Relaxed point defects in CuMg2InTe4 (I-42m)

Each is one defect in a periodic cell, named by the atoms that it adds and removes. Nearby atoms may have rearranged, and its site needn't be the most stable one. Unless it was free, the lattice is the bulk crystal's, which may come from another functional.

One interstitial H atom (Cu6HIn6Mg12Te24, charge +1), loosely relaxed in r2SCAN:
49
Lattice="3.1749 -9.5246 -6.3608 3.1749 9.5246 -6.3608 9.5246 -3.1749 6.3608" pbc="T T T"
Mg 6.357 -3.192 -9.551
Mg 9.616 -0.118 -9.439
Mg 6.238 3.283 -9.428
Te 4.649 -4.65 -7.896
Te 8 -1.703 -7.874
Te 4.651 1.656 -7.879
In 6.491 -6.208 -6.491
Cu 9.535 -3.172 -6.364
Cu 9.526 3.174 -6.356
In 6.352 0.007 -6.34
In 12.678 0.015 -6.318
In 6.35 6.325 -6.315
H 3.886 -8.715 -5.731
Te 14.323 -4.713 -4.796
Te 8.063 -4.639 -4.802
Te 4.665 -1.677 -4.828
Te 11.005 -1.679 -4.832
Te 8.044 1.68 -4.836
Te 4.657 4.645 -4.83
Te 4.9 -7.785 -4.622
Mg 9.54 -6.361 -3.175
Mg 6.341 -3.154 -3.174
Mg 12.662 -3.164 -3.172
Mg 3.177 0.02 -3.205
Mg 9.523 0.003 -3.176
Mg 6.37 3.171 -3.197
Mg 12.68 3.18 -3.188
Mg 9.52 6.327 -3.188
Te 11.176 -11.159 -1.55
Te 7.852 -7.837 -1.519
Te 11.192 -4.852 -1.526
Te 4.864 -4.838 -1.508
Te 1.537 -1.516 -1.543
Te 7.849 -1.493 -1.533
Te 4.876 1.482 -1.542
Te 11.207 1.495 -1.533
Te 7.839 4.854 -1.531
Cu 12.406 6.065 -0.264
Cu 12.697 -6.322 0.003
In 9.515 -3.174 0.002
Cu 6.366 -0.008 -0.004
Cu 12.689 -0.004 -0.009
In 9.493 3.142 -0.024
Te 11.203 -7.817 1.521
Te 7.84 -4.856 1.524
Te 4.874 -1.502 1.519
Te 11.204 -1.495 1.518
Te 7.836 1.48 1.531
Mg 9.548 0.002 3.152

One interstitial H atom (Cu6HIn6Mg12Te24, charge -1), loosely relaxed in r2SCAN:
49
Lattice="3.1749 -9.5246 -6.3608 3.1749 9.5246 -6.3608 9.5246 -3.1749 6.3608" pbc="T T T"
Mg 6.625 -2.829 -9.787
Mg 9.172 -0.248 -9.819
Te 4.774 -4.481 -8.083
Te 4.655 1.688 -7.899
Te 8.018 -1.64 -7.677
In 6.299 -6.214 -6.467
Cu 9.577 -3.166 -6.268
In 6.309 0.052 -6.289
Cu 3.994 8.711 -5.52
Te 4.598 -7.86 -4.95
Te 14.236 -4.591 -4.883
Te 4.659 4.631 -4.886
Te 8.006 -4.649 -4.835
Te 4.589 -1.655 -4.841
Te 11.041 -1.604 -4.813
Te 8.017 1.742 -4.816
H 4.796 7.918 -4.432
Mg 9.408 -6.392 -3.176
Mg 3.091 -6.299 -3.239
Mg 6.302 -3.156 -3.22
Mg 12.642 -3.148 -3.153
Mg 3.12 0.035 -3.173
Mg 9.505 0.039 -3.195
Mg 6.322 3.223 -3.181
Te 7.677 -7.975 -1.692
Te 11.216 -11.14 -1.558
Te 4.85 -4.891 -1.6
Te 11.119 -4.853 -1.558
Te 7.824 -1.484 -1.576
Te 4.815 1.542 -1.552
Te 7.819 4.933 -1.573
Te 1.505 -1.555 -1.549
Te 11.168 1.53 -1.532
In 9.468 -9.494 -0.144
Cu 6.361 -6.407 -0.096
Cu 12.714 -6.356 -0.108
Cu 6.34 0.024 -0.056
In 3.208 -3.221 -0.02
In 9.473 -3.164 -0.004
Cu 12.653 -0.016 -0.017
In 9.454 3.217 -0.035
Te 11.14 -7.801 1.434
Te 7.782 -4.861 1.485
Te 4.878 -1.492 1.459
Te 11.136 -1.471 1.526
Te 7.791 1.53 1.488
Mg 9.482 -6.342 3.134
Mg 6.381 -3.084 3.162
Mg 9.49 0.104 3.193

One interstitial H atom (Cu6HIn6Mg12Te24, atomic moments summing to 0.6 μB), relaxed in r2SCAN:
49
Lattice="3.1749 -9.5246 -6.3608 3.1749 9.5246 -6.3608 9.5246 -3.1749 6.3608" pbc="T T T"
Cu 6.608 -0.259 -12.384
H 7.427 -1.11 -11.337
Mg 6.377 -3.055 -9.667
Mg 9.459 0.002 -9.6
Te 4.701 -4.601 -7.981
Te 8.017 -1.662 -7.897
Te 4.657 1.688 -7.926
In 6.391 -6.229 -6.438
Cu 9.537 -3.16 -6.392
In 6.339 0.018 -6.382
Te 4.669 -1.675 -4.861
Te 11.002 -1.647 -4.867
Te 8.011 1.701 -4.857
Te 4.632 4.677 -4.889
Te 4.742 -7.834 -4.825
Te 14.159 -4.727 -4.848
Te 8.068 -4.637 -4.839
Mg 9.505 -6.37 -3.186
Mg 3.143 -6.273 -3.168
Mg 6.348 -3.17 -3.205
Mg 12.616 -3.139 -3.172
Mg 3.186 0.019 -3.215
Mg 9.492 0.008 -3.215
Mg 6.304 3.186 -3.232
Mg 12.665 3.173 -3.21
Te 1.542 -1.539 -1.59
Te 11.161 1.497 -1.558
Te 7.808 4.85 -1.58
Te 7.858 -7.899 -1.545
Te 4.879 -4.851 -1.533
Te 11.169 -4.851 -1.532
Te 7.832 -1.491 -1.547
Te 4.848 1.508 -1.54
Te 11.338 -11.316 -1.386
Cu 12.718 -6.342 -0.051
In 9.576 -9.548 -0.015
Cu 6.379 -6.373 -0.025
In 3.199 -3.183 0.007
In 9.502 -3.169 0
Cu 6.311 -0.034 -0.01
Cu 12.664 -0.006 -0.045
In 9.39 3.094 -0.047
Te 11.202 -7.803 1.497
Te 7.818 -4.842 1.522
Te 11.19 -1.485 1.516
Te 4.854 -1.506 1.557
Te 7.799 1.414 1.557
Mg 6.401 -3.15 3.239
Mg 9.526 -0.042 3.233
